Relaxed structures: I4/mcm Ta5Si3(110) on R-3m RbPrSe2(10-11)

4 cells of Ta5Si3(110) on 4 of RbPrSe2(10-11), with [001] along [2-31-1]; the film is strained by +3.1% and −4.5% in the plane and +0.8% along its normal. The learned potential PET-MAD placed the film on the substrate, for up to three pairs of terminations. DFT then relaxed up to 6 Å on each side of the interface, with the rest of the substrate held and the rest of the film rigid, and the same atoms of each slab alone.

The interface (20 Pr, 20 Rb, 40 Se, 48 Si and 80 Ta atoms), relaxed in r2SCAN+rVV10:
208
Lattice="-6.5667 -8.0227 0 10.9445 -8.0227 0 0 0 46.08" pbc="T T F"
Rb -0.034 -10.836 6.645
Rb -2.223 -2.813 6.645
Se -2.15 -8.441 7.525
Se 6.606 -8.441 7.525
Se 2.15 -8.507 7.564
Se -0.039 -0.484 7.564
Pr -4.394 -7.002 8.652
Pr 4.362 -7.002 8.652
Pr 0.017 -6.913 8.698
Pr 8.772 -6.913 8.698
Se -2.214 -4.981 9.499
Se 6.541 -4.981 9.499
Se 4.404 -13.073 9.557
Se 2.215 -5.05 9.557
Rb -2.228 -10.504 10.341
Rb 6.528 -10.504 10.341
Rb 2.233 -10.521 10.357
Rb 0.044 -2.498 10.357
Se -4.367 -7.984 11.394
Se -0.009 -7.987 11.402
Se 4.389 -7.984 11.394
Se 8.746 -7.987 11.402
Pr 4.378 -14.124 12.344
Pr -2.189 -6.102 12.344
Pr 2.189 -6.102 12.344
Pr 6.567 -6.102 12.344
Se 2.189 -12.323 13.337
Se 6.567 -12.323 13.337
Se 0 -4.3 13.337
Se 4.378 -4.3 13.337
Rb 0 -9.814 14.216
Rb 4.378 -9.814 14.216
Rb 8.756 -9.814 14.216
Rb 2.189 -1.792 14.216
Se 4.378 -15.329 15.096
Se -2.189 -7.306 15.096
Se 2.189 -7.306 15.096
Se 6.567 -7.306 15.096
Pr 2.189 -13.527 16.088
Pr -4.378 -5.504 16.088
Pr 0 -5.504 16.088
Pr 4.378 -5.504 16.088
Se 0 -11.726 17.081
Se 4.378 -11.726 17.081
Se -2.189 -3.703 17.081
Se 2.189 -3.703 17.081
Rb -2.189 -9.217 17.96
Rb 2.189 -9.217 17.96
Rb 6.567 -9.217 17.96
Rb 0 -1.194 17.96
Se -4.378 -6.709 18.84
Se 0 -6.709 18.84
Se 4.378 -6.709 18.84
Se 8.756 -6.709 18.84
Pr -2.223 -4.912 19.796
Pr 6.629 -4.899 19.848
Pr 4.341 -12.932 19.898
Pr 2.218 -4.895 19.881
Se 2.202 -11.141 20.616
Se 0.02 -3.17 20.945
Se -2.164 -11.194 21
Se 6.544 -11.2 21.038
Rb 0.067 -8.746 21.374
Rb 8.833 -8.653 21.454
Rb 4.108 -8.647 21.584
Rb -4.403 -8.813 22.357
Se -2.065 -6.261 22.481
Se 6.663 -6.3 22.523
Se 4.322 -14.311 22.6
Se 2.193 -6.002 22.715
Pr 6.626 -12.798 23.644
Pr -0.15 -4.446 23.631
Pr 4.658 -4.516 23.7
Se 0.91 -10.908 23.916
Se 8.806 -10.416 24.146
Rb 5.929 -8.837 24.387
Pr 2.222 -13.427 24.561
Rb -0.266 -7.991 24.561
Se 4.469 -11.582 25.182
Se -2.804 -10.031 25.189
Si -4.564 -6.775 26.247
Si 0.959 -10.726 26.261
Si 4.234 -6.7 26.347
Si -2.801 -4.825 26.337
Si -1.285 -2.761 26.328
Si 0.317 -0.641 26.343
Si 2.613 -8.707 26.371
Si 5.956 -4.777 26.392
Ta 5.695 -12.556 27.33
Ta 3.348 -10.942 27.449
Ta -1.446 -10.571 27.406
Ta -3.81 -8.975 27.364
Ta 8.934 -8.543 27.492
Ta 6.646 -6.942 27.511
Ta 1.829 -6.533 27.475
Ta -0.453 -4.918 27.477
Si 2.196 -3.862 27.547
Si 2.79 -13.865 27.574
Si 6.306 -9.628 27.596
Si -0.857 -7.625 27.616
Ta 0.935 -12.287 28.431
Ta 8.124 -11.222 28.425
Ta 0.995 -9.193 28.43
Ta 4.201 -8.333 28.427
Ta -2.968 -6.394 28.405
Ta 4.302 -5.126 28.447
Ta 0.355 -2.288 28.408
Ta 4.86 -15.134 28.459
Si 6.312 -13.117 29.846
Ta 3.718 -12.76 29.892
Si -0.809 -11.111 29.884
Ta 5.343 -10.725 29.883
Si 2.749 -10.352 29.908
Si 9.592 -9.109 29.913
Ta -1.793 -8.72 29.892
Si -4.397 -8.392 29.866
Si 2.476 -7.117 29.901
Ta 8.611 -6.71 29.937
Si 6.028 -6.33 29.918
Ta 1.502 -4.716 29.948
Si -1.084 -4.351 29.912
Ta 3.161 -2.745 29.858
Ta 6.997 -8.738 29.958
Ta -0.11 -6.753 29.957
Ta 4.849 -15.175 31.356
Ta 0.923 -12.31 31.36
Ta 8.129 -11.164 31.368
Ta 1.008 -9.162 31.364
Ta 4.215 -8.295 31.37
Ta -2.911 -6.29 31.351
Ta 4.285 -5.15 31.372
Ta 0.374 -2.293 31.366
Si 2.88 -13.747 32.238
Si 6.163 -9.735 32.238
Si -0.951 -7.73 32.238
Si 2.333 -3.718 32.238
Ta 5.665 -12.529 32.397
Ta 3.384 -10.953 32.396
Ta -1.449 -10.524 32.397
Ta -3.73 -8.948 32.396
Ta 8.948 -8.518 32.397
Ta 6.667 -6.942 32.396
Ta 1.834 -6.512 32.397
Ta -0.447 -4.936 32.396
Si 2.61 -8.733 33.436
Si -4.504 -6.728 33.436
Si 5.893 -4.722 33.436
Si -1.221 -2.716 33.436
Si 0.969 -10.738 33.451
Si 4.252 -6.727 33.451
Si -2.862 -4.721 33.451
Si 0.422 -0.71 33.451
Ta 4.023 -14.534 34.489
Ta 1.741 -12.959 34.489
Ta 7.307 -10.523 34.489
Ta 5.024 -8.948 34.489
Ta 0.193 -8.518 34.489
Ta -2.09 -6.942 34.489
Ta 3.476 -4.506 34.489
Ta 1.194 -2.931 34.489
Si 4.52 -11.744 34.652
Si -2.594 -9.739 34.652
Si 7.803 -7.733 34.652
Si 0.689 -5.727 34.652
Ta 6.487 -13.173 35.525
Ta -0.627 -11.168 35.525
Ta 2.563 -10.306 35.529
Ta 9.771 -9.162 35.525
Ta -4.551 -8.3 35.529
Ta 2.657 -7.156 35.525
Ta 5.846 -6.295 35.529
Ta -1.268 -4.289 35.529
Si 4.634 -15.143 36.955
Ta 3.696 -12.725 36.996
Si 1.128 -12.354 36.953
Si 7.917 -11.132 36.955
Ta 5.351 -10.76 36.993
Si 0.803 -9.126 36.955
Ta -1.763 -8.754 36.993
Ta 6.98 -8.714 36.996
Si 4.411 -8.343 36.953
Ta -0.134 -6.708 36.996
Ta 8.635 -6.748 36.993
Si -2.703 -6.337 36.953
Si 4.086 -5.115 36.955
Ta 1.521 -4.743 36.993
Ta 3.149 -2.697 36.996
Si 0.581 -2.326 36.953
Ta 6.479 -13.23 38.427
Ta -0.635 -11.224 38.427
Ta 2.564 -10.269 38.426
Ta 9.762 -9.219 38.427
Ta -4.55 -8.263 38.426
Ta 2.649 -7.213 38.427
Ta 5.848 -6.257 38.426
Ta -1.266 -4.252 38.426
Ta 3.973 -14.607 39.33
Ta 1.781 -12.903 39.329
Ta 7.256 -10.596 39.33
Ta 5.064 -8.892 39.329
Ta 0.142 -8.59 39.33
Ta -2.05 -6.886 39.329
Ta 3.425 -4.579 39.33
Ta 1.234 -2.875 39.329
Si 4.529 -11.743 39.418
Si -2.586 -9.737 39.418
Si 7.812 -7.731 39.418
Si 0.698 -5.726 39.418

The strained slab of I4/mcm Ta5Si3(110) alone (48 Si and 80 Ta atoms), relaxed in r2SCAN+rVV10:
128
Lattice="-6.5667 -8.0227 0 10.9445 -8.0227 0 0 0 26.88" pbc="T T F"
Si 0.975 -10.734 6.914
Si 2.618 -8.727 6.903
Si -4.496 -6.721 6.903
Si 4.259 -6.723 6.914
Si -2.856 -4.717 6.914
Si 5.902 -4.716 6.903
Si -1.212 -2.71 6.903
Si 0.428 -0.706 6.914
Si 2.89 -13.742 8.049
Ta 5.696 -12.538 8.021
Ta 3.369 -10.934 8.021
Ta -1.419 -10.532 8.021
Si 6.173 -9.731 8.049
Ta -3.745 -8.928 8.021
Ta 8.979 -8.527 8.021
Si -0.941 -7.725 8.049
Ta 6.652 -6.923 8.021
Ta 1.865 -6.521 8.021
Ta -0.462 -4.917 8.021
Si 2.343 -3.713 8.049
Ta 4.855 -15.152 8.993
Ta 0.926 -12.332 8.995
Ta 8.139 -11.14 8.993
Ta 1.025 -9.134 8.993
Ta 4.209 -8.32 8.995
Ta -2.905 -6.314 8.995
Ta 4.308 -5.123 8.993
Ta 0.379 -2.303 8.995
Si 6.317 -13.117 10.453
Ta 3.723 -12.756 10.464
Si -0.797 -11.111 10.453
Ta 5.341 -10.717 10.464
Si 2.746 -10.356 10.452
Si 9.6 -9.106 10.453
Ta -1.773 -8.711 10.464
Ta 7.006 -8.745 10.464
Si -4.368 -8.35 10.452
Si 2.486 -7.1 10.453
Ta -0.108 -6.739 10.464
Ta 8.624 -6.705 10.464
Si 6.03 -6.345 10.452
Ta 1.51 -4.7 10.464
Si -1.084 -4.339 10.452
Ta 3.175 -2.728 10.464
Ta 4.851 -15.174 11.925
Ta 0.931 -12.309 11.923
Ta 8.134 -11.163 11.925
Ta 1.02 -9.157 11.925
Ta 4.214 -8.298 11.923
Ta -2.9 -6.293 11.923
Ta 4.303 -5.146 11.925
Ta 0.383 -2.281 11.923
Si 2.889 -13.742 12.794
Si 6.172 -9.731 12.794
Si -0.942 -7.725 12.794
Si 2.341 -3.714 12.794
Ta 5.673 -12.525 12.953
Ta 3.392 -10.949 12.952
Ta -1.441 -10.519 12.953
Ta -3.722 -8.943 12.952
Ta 8.957 -8.514 12.953
Ta 6.676 -6.938 12.952
Ta 1.843 -6.508 12.953
Ta -0.438 -4.932 12.952
Si 0.977 -10.733 14.007
Si 2.618 -8.729 13.992
Si -4.496 -6.723 13.992
Si 4.261 -6.722 14.007
Si -2.853 -4.717 14.007
Si 5.902 -4.717 13.992
Si -1.212 -2.712 13.992
Si 0.43 -0.705 14.007
Ta 4.032 -14.53 15.046
Ta 1.749 -12.955 15.045
Ta 7.315 -10.519 15.046
Ta 5.033 -8.943 15.045
Ta 0.201 -8.513 15.046
Ta -2.081 -6.938 15.045
Ta 3.485 -4.502 15.046
Ta 1.202 -2.926 15.045
Si 4.528 -11.74 15.208
Si -2.586 -9.734 15.208
Si 7.811 -7.728 15.208
Si 0.698 -5.723 15.208
Ta 6.496 -13.169 16.081
Ta -0.618 -11.163 16.081
Ta 2.571 -10.302 16.085
Ta 9.779 -9.158 16.081
Ta -4.543 -8.296 16.085
Ta 2.665 -7.152 16.081
Ta 5.855 -6.29 16.085
Ta -1.259 -4.285 16.085
Si 4.642 -15.139 17.512
Si 1.136 -12.35 17.51
Si 7.925 -11.127 17.512
Ta 5.36 -10.755 17.549
Si 0.811 -9.122 17.512
Ta -1.754 -8.75 17.549
Si 4.42 -8.339 17.51
Ta 8.643 -6.744 17.549
Si -2.694 -6.333 17.51
Si 4.095 -5.11 17.512
Ta 1.529 -4.739 17.549
Si 0.589 -2.322 17.51
Ta 3.705 -12.721 17.552
Ta 6.988 -8.71 17.552
Ta -0.126 -6.704 17.552
Ta 3.158 -2.693 17.552
Ta 6.488 -13.226 18.983
Ta -0.626 -11.22 18.983
Ta 2.573 -10.264 18.983
Ta 9.771 -9.214 18.983
Ta -4.541 -8.259 18.983
Ta 2.657 -7.208 18.983
Ta 5.856 -6.253 18.983
Ta -1.258 -4.247 18.983
Ta 3.981 -14.603 19.886
Ta 1.789 -12.899 19.885
Ta 7.264 -10.592 19.886
Ta 5.073 -8.888 19.885
Ta 0.151 -8.586 19.886
Ta -2.041 -6.882 19.885
Ta 3.434 -4.575 19.886
Ta 1.242 -2.871 19.885
Si 4.537 -11.739 19.974
Si -2.577 -9.733 19.974
Si 7.82 -7.727 19.974
Si 0.706 -5.721 19.974
